Relaxed crystal structures

Mn(OH)Cl (Pnma), relaxed in r2SCAN+U+rVV10:
{"group": "Pnma", "cell": {"a": 6.006, "b": 3.513, "c": 10.657}, "sites": [["Mn", "4c", 0.2247, 0.25, 0.0135], ["O", "4c", 0.4171, 0.25, 0.5928], ["H", "4c", 0.4288, 0.25, 0.6833], ["Cl", "4c", 0.086, 0.25, 0.3616]]}

MnO(OH) (Pmn21), relaxed in r2SCAN+U+rVV10:
{"group": "Pmn2_1", "cell": {"a": 2.872, "b": 5.275, "c": 4.43}, "sites": [["Mn", "2a", 0, 0.2666, 0], ["O", "2a", 0, 0.6221, 0.2519], ["O", "2a", 0, 0.8706, 0.7573], ["H", "2a", 0, 0.7715, 0.9565]]}

Mn(OH)3·H2O (P21), relaxed in r2SCAN+U+rVV10:
{"group": "P2_1", "cell": {"a": 5.308, "b": 4.868, "c": 5.719, "beta": 80.27}, "sites": [["Mn", "2a", -0.0127, 0, 0.7538], ["O", "2a", 0.3054, 0.2534, 0.6965], ["O", "2a", 0.694, 0.7723, 0.8542], ["O", "2a", 0.8466, 0.3111, 1.0234], ["O", "2a", 0.8365, 0.195, 0.5179], ["H", "2a", 0.3222, 0.2918, 0.8687], ["H", "2a", 0.2495, 0.4293, 0.6289], ["H", "2a", 0.5236, 0.8125, 0.8234], ["H", "2a", 0.7828, 0.46, 0.9308], ["H", "2a", 0.6607, 0.2468, 0.5826]]}

Mn(OH)3 (Cc), relaxed in r2SCAN+rVV10:
{"group": "Cc", "cell": {"a": 8.285, "b": 5.448, "c": 5.14, "beta": 117.51}, "sites": [["Mn", "4a", 0, 0.7533, 0], ["O", "4a", 0.2512, 0.1244, 0.75], ["O", "4a", 0.4301, 0.602, 0.7713], ["O", "4a", 0.0705, 0.6013, 0.7314], ["H", "4a", 0.2367, 0.0298, 0.8998], ["H", "4a", 0.4793, 0.7177, 0.9405], ["H", "4a", 0.1983, 0.6161, 0.7741]]}
